Relaxed crystal structures

Ti3Cu4Ga4 (Immm), relaxed in r2SCAN:
{"group": "Immm", "cell": {"a": 2.902, "b": 4.152, "c": 25.887}, "sites": [["Ti", "2a", 0, 0, 0], ["Ti", "4j", 0.5, 0, 0.36], ["Cu", "4i", 0, 0, 0.265], ["Cu", "4j", 0.5, 0, 0.093], ["Ga", "4i", 0, 0, 0.4517], ["Ga", "4j", 0.5, 0, 0.1847]]}

Ti4FeSb2 (I4/mcm), relaxed in r2SCAN:
{"group": "I4/mcm", "cell": {"a": 10.388, "c": 4.829}, "sites": [["Ti", "16k", 0.0827, 0.2011, 0], ["Fe", "4a", 0, 0, 0.25], ["Sb", "8h", 0.1442, 0.6442, 0]]}

Ti4FeSb2 (I4/mcm), relaxed in PBEsol:
{"group": "I4/mcm", "cell": {"a": 10.196, "c": 4.807}, "sites": [["Ti", "16k", 0.0824, 0.1988, 0], ["Fe", "4a", 0, 0, 0.25], ["Sb", "8h", 0.1413, 0.6413, 0]]}

HfTi6Sn4 (R-3m), relaxed in r2SCAN:
{"group": "R-3m", "cell": {"a": 5.727, "c": 22.515}, "sites": [["Hf", "3a", 0, 0, 0], ["Ti", "18h", 0.1622, 0.8378, 0.439], ["Sn", "6c", 0, 0, 0.1259], ["Sn", "6c", 0, 0, 0.332]]}

Ti6VGa5 (P2/m), relaxed in r2SCAN:
{"group": "P2/m", "cell": {"a": 4.804, "b": 5.65, "c": 6.917, "beta": 92.78}, "sites": [["Ti", "2i", 0, 0.2454, 0], ["Ti", "4o", 0.3402, 0.2469, 0.6688], ["V", "1d", 0.5, 0, 0], ["Ga", "1e", 0.5, 0.5, 0], ["Ga", "2m", 0.1708, 0, 0.3274], ["Ga", "2n", 0.1617, 0.5, 0.337]]}

Ti3Cu4Ga4 (Immm), relaxed in r2SCAN:
{"group": "Immm", "cell": {"a": 12.807, "b": 6.365, "c": 3.906}, "sites": [["Ti", "2d", 0.5, 0, 0.5], ["Ti", "4e", 0.1214, 0, 0], ["Cu", "8n", 0.3241, 0.1976, 0], ["Ga", "4f", 0.214, 0.5, 0], ["Ga", "4h", 0, 0.1978, 0.5]]}

HfTi6Sn4 (P63/mmc), relaxed in r2SCAN:
{"group": "P6_3/mmc", "cell": {"a": 9.473, "c": 5.556}, "sites": [["Hf", "2c", "1/3", "2/3", 0.25], ["Ti", "6g", 0.5, 0, 0], ["Ti", "6h", 0.1551, 0.3102, 0.25], ["Sn", "2a", 0, 0, 0], ["Sn", "6h", 0.7899, 0.5798, 0.25]]}
